Relaxed structures from a DFT study of the recoil ejection of Cl from the surface of initially bare TiN(100), then modified (N replaced by 3 Cl: 2.8 per nm²)

They can include metastable forms, forms that only their symmetry keeps from distorting, and reference structures, such as a clean host or a free molecule. Many lattices were held, and may come from another functional. Learned potentials proposed many of the starting structures, and made any amorphous part.

A slab (6 Cl, 30 N and 32 Ti atoms), relaxed in r2SCAN with the first 32 atoms held:
68
Lattice="8.4487 0 0 0 8.4487 0 0 0 22.9" pbc="T T F"
N 0 0 2
Ti 2.112 0 2
N 4.224 0 2
Ti 6.337 0 2
Ti 0 2.112 2
N 2.112 2.112 2
Ti 4.224 2.112 2
N 6.337 2.112 2
N 0 4.224 2
Ti 2.112 4.224 2
N 4.224 4.224 2
Ti 6.337 4.224 2
Ti 0 6.337 2
N 2.112 6.337 2
Ti 4.224 6.337 2
N 6.337 6.337 2
Ti 0 0 4.112
N 2.112 0 4.112
Ti 4.224 0 4.112
N 6.337 0 4.112
N 0 2.112 4.112
Ti 2.112 2.112 4.112
N 4.224 2.112 4.112
Ti 6.337 2.112 4.112
Ti 0 4.224 4.112
N 2.112 4.224 4.112
Ti 4.224 4.224 4.112
N 6.337 4.224 4.112
N 0 6.337 4.112
Ti 2.112 6.337 4.112
N 4.224 6.337 4.112
Ti 6.337 6.337 4.112
Ti 0 2.151 6.14
N 0.009 0.008 6.234
Ti 4.227 2.162 6.247
Ti 6.408 4.238 6.154
N 8.446 4.216 6.206
Ti 2.119 8.432 6.239
N 2.104 2.116 6.272
N 6.344 2.134 6.267
Ti 2.04 4.237 6.322
N 4.241 4.239 6.323
N 2.115 6.333 6.288
N 6.335 6.326 6.311
Ti 8.443 6.291 6.303
N 4.223 8.44 6.274
Ti 6.331 8.446 6.28
Ti 4.233 6.3 6.488
Ti 0.067 0.05 8.275
N 2.087 0.014 8.323
Ti 6.227 1.955 8.296
Ti 2.176 2.119 8.324
N 4.213 2.108 8.335
N 2.186 4.182 8.337
N 8.441 6.542 8.301
Ti 4.166 0.013 8.409
N 6.347 0.048 8.409
Ti 2.013 6.33 8.422
Ti 4.091 4.209 8.468
N 4.234 6.318 8.534
Ti 6.431 6.574 8.45
Cl 6.772 4.164 8.895
Cl 0.174 1.801 9.97
Ti 4.152 6.384 10.51
Cl 4.073 0.28 10.897
Cl 1.811 6.325 10.893
Cl 4.173 4.045 10.955
Cl 6.477 6.533 10.987
